Relaxed surfaces of Cu3Sb4Pd12 (I-43d)

Miller indices refer to the conventional cell with roughly a = 10.6 Å. A slab's termination, or an adsorbate's site, needn't be the most stable one. Unless it was free, the lattice is the bulk crystal's, which may come from another functional.

A (111) slab (18 Cu, 72 Pd and 24 Sb atoms), relaxed in RPBE with the first 57 atoms held:
114
Lattice="15.3052 0 0 7.6526 13.2547 0 0 0 23.3469" pbc="T T F"
Pd 5.022 2.396 6.133
Pd 10.72 3.151 6.133
Pd 7.217 7.708 6.133
Pd 7.907 2.809 6.416
Pd 6.131 5.002 6.416
Pd 8.919 5.444 6.416
Sb 6.906 0.31 6.502
Sb 11.584 5.825 6.502
Sb 4.468 7.119 6.502
Pd 9.687 0.547 6.615
Pd 3.283 4.592 6.615
Pd 9.988 8.116 6.615
Pd 16.945 6.762 6.955
Pd 12.688 8.454 6.955
Pd 16.282 11.294 6.955
Cu 14.362 6.188 7.14
Cu 18.071 9.344 7.14
Cu 13.483 10.978 7.14
Sb 15.305 8.836 7.154
Pd 15.888 3.925 7.432
Pd 10.76 10.788 7.432
Pd 19.268 11.797 7.432
Pd 13.071 3.88 7.814
Pd 20.715 9.38 7.814
Pd 12.13 13.25 7.814
Pd 1.667 0.054 8.028
Pd 14.425 1.417 8.028
Pd 6.866 11.784 8.028
Sb 11.679 1.438 8.113
Sb 3.058 2.421 8.113
Sb 8.22 9.396 8.113
Pd 6.034 2.237 8.622
Pd 10.351 4.107 8.622
Pd 6.572 6.911 8.622
Cu 8.609 1.657 8.704
Sb 7.653 4.418 8.709
Cu 4.783 4.971 8.704
Cu 9.566 6.627 8.704
Pd 12.482 6.52 9.014
Pd 18.723 7.55 9.014
Pd 14.711 12.439 9.014
Pd 17.498 4.997 9.393
Pd 10.884 8.857 9.393
Pd 17.534 12.655 9.393
Pd 15.714 7.228 9.47
Pd 13.708 9.287 9.47
Pd 16.494 9.995 9.47
Sb 14.672 4.784 9.743
Sb 19.132 10.314 9.743
Sb 12.113 11.411 9.743
Pd 16.309 2.466 10.061
Pd 9.287 11.153 10.061
Pd 20.32 12.891 10.061
Sb 0 0 10.271
Cu 2.87 0.552 10.266
Cu 13.392 2.209 10.266
Cu 6.696 10.493 10.266
Pd 10.655 2.027 10.498
Pd 4.08 3.014 10.498
Pd 8.223 8.214 10.498
Pd 5.439 0.541 11.03
Pd 12.117 4.439 11.031
Pd 5.401 8.273 11.03
Pd 7.206 2.812 11.063
Pd 9.267 4.834 11.062
Pd 6.486 5.608 11.063
Sb 8.362 0.397 11.372
Sb 3.816 5.814 11.371
Sb 10.781 7.042 11.37
Pd 13.587 6.856 11.563
Pd 17.88 8.337 11.563
Pd 14.45 11.315 11.563
Sb 15.306 8.836 11.744
Cu 16.16 5.912 11.815
Cu 12.346 9.559 11.815
Cu 17.411 11.037 11.815
Pd 14.785 3.514 12.137
Pd 20.176 11.047 12.138
Pd 10.956 11.949 12.137
Pd 13.779 0.686 12.466
Pd 1.357 0.98 12.467
Pd 7.822 11.59 12.467
Pd 10.908 0.096 12.563
Pd 2.282 3.76 12.564
Pd 9.769 9.398 12.563
Pd 9.376 2.507 13.019
Pd 5.135 3.88 13.019
Pd 8.447 6.866 13.019
Sb 3.982 1.465 13.131
Sb 12.045 2.714 13.132
Sb 6.932 9.073 13.129
Cu 6.815 1.56 13.383
Cu 10.547 5.122 13.383
Cu 5.597 6.571 13.384
Sb 7.652 4.418 13.528
Pd 17.946 6.502 13.706
Pd 11.965 7.715 13.706
Pd 16.006 12.288 13.707
Pd 13.151 5.127 13.79
Pd 19.595 8.824 13.789
Pd 13.171 12.555 13.789
Pd 15.049 7.224 13.972
Pd 16.83 9.416 13.973
Pd 14.04 9.863 13.972
Sb 15.843 4.723 14.478
Sb 11.476 10.425 14.477
Sb 18.597 11.358 14.478
Cu 12.53 0.241 14.687
Cu 1.601 2.282 14.689
Pd 14.231 2.443 14.737
Cu 8.831 10.727 14.688
Pd 21.379 11.097 14.739
Pd 10.308 12.963 14.739
Sb 7.653 13.253 14.88

A (111) slab (18 Cu, 72 Pd and 24 Sb atoms), relaxed in RPBE with the first 57 atoms held:
114
Lattice="15.3052 0 0 7.6526 13.2547 0 0 0 23.3469" pbc="T T F"
Sb 0 0 6.009
Pd 14.26 2.439 6.137
Pd 21.368 11.13 6.137
Pd 10.288 12.94 6.137
Cu 12.489 0.278 6.201
Cu 1.649 2.3 6.201
Cu 8.821 10.677 6.201
Sb 15.876 4.722 6.386
Sb 11.456 10.399 6.386
Sb 18.583 11.388 6.386
Pd 15.067 7.214 6.803
Pd 16.829 9.441 6.803
Pd 14.02 9.854 6.803
Pd 13.136 5.101 6.939
Pd 19.625 8.826 6.939
Pd 13.155 12.583 6.939
Pd 18.05 6.493 7.141
Pd 11.903 7.631 7.141
Pd 15.962 12.386 7.141
Sb 7.653 4.418 7.424
Cu 6.769 1.57 7.486
Cu 10.561 5.077 7.486
Cu 5.628 6.607 7.486
Pd 9.334 2.423 7.712
Pd 5.084 3.96 7.712
Pd 8.54 6.872 7.712
Sb 3.994 1.471 7.752
Sb 12.034 2.723 7.752
Sb 6.93 9.06 7.752
Pd 10.893 0.043 8.359
Pd 13.774 0.69 8.391
Pd 1.363 0.981 8.391
Pd 2.243 3.799 8.359
Pd 9.821 9.412 8.359
Pd 7.82 11.584 8.391
Pd 14.711 3.603 8.709
Pd 20.135 10.938 8.709
Pd 11.07 11.968 8.709
Cu 16.262 6.075 9.019
Sb 15.305 8.836 9.014
Cu 12.436 9.389 9.019
Cu 17.218 11.046 9.019
Pd 13.671 6.734 9.224
Pd 17.943 8.472 9.224
Pd 14.302 11.303 9.224
Sb 8.286 0.366 9.542
Sb 3.826 5.896 9.542
Sb 10.845 6.993 9.542
Pd 7.244 2.81 9.815
Pd 9.25 4.868 9.815
Pd 6.464 5.577 9.815
Pd 5.46 0.579 9.892
Pd 12.074 4.439 9.892
Pd 5.424 8.236 9.892
Pd 10.475 2.102 10.271
Pd 4.235 3.132 10.271
Pd 8.247 8.021 10.271
Cu 2.955 0.638 10.555
Cu 13.274 2.238 10.554
Cu 6.728 10.377 10.555
Sb 7.654 13.251 10.578
Pd 16.329 2.492 10.832
Pd 9.304 11.116 10.835
Pd 20.288 12.891 10.838
Sb 14.665 4.819 11.102
Sb 19.101 10.286 11.101
Sb 12.151 11.397 11.101
Pd 13.675 9.164 11.349
Pd 16.406 10.082 11.347
Pd 17.535 4.983 11.4
Pd 15.833 7.255 11.355
Pd 10.855 8.824 11.407
Pd 17.525 12.696 11.402
Pd 12.325 6.458 11.884
Pd 18.857 7.436 11.88
Pd 14.742 12.614 11.883
Cu 8.609 1.759 12.067
Sb 7.657 4.416 12.147
Cu 4.872 4.921 12.064
Cu 9.479 6.574 12.066
Pd 6.017 2.239 12.235
Pd 10.365 4.094 12.234
Pd 6.585 6.922 12.236
Pd 1.682 0.043 12.768
Pd 14.421 1.429 12.767
Sb 11.687 1.45 12.753
Sb 3.065 2.406 12.753
Sb 8.208 9.394 12.753
Pd 6.856 11.769 12.772
Pd 13.087 3.885 13.047
Pd 20.704 9.382 13.039
Pd 12.133 13.236 13.037
Pd 15.91 3.954 13.391
Pd 10.792 10.75 13.39
Pd 19.222 11.787 13.389
Cu 14.362 6.216 13.629
Cu 18.046 9.321 13.628
Cu 13.516 10.962 13.624
Sb 15.308 8.832 13.667
Pd 16.961 6.77 13.894
Pd 12.696 8.439 13.892
Pd 16.27 11.293 13.889
Pd 9.639 0.554 14.155
Pd 3.323 4.623 14.156
Pd 10.005 8.065 14.157
Sb 6.875 0.309 14.423
Pd 7.898 2.803 14.425
Pd 6.138 5.008 14.423
Pd 8.928 5.432 14.424
Sb 11.599 5.793 14.42
Sb 4.492 7.142 14.415
Pd 5.018 2.401 14.734
Pd 10.714 3.136 14.731
Pd 7.23 7.707 14.732
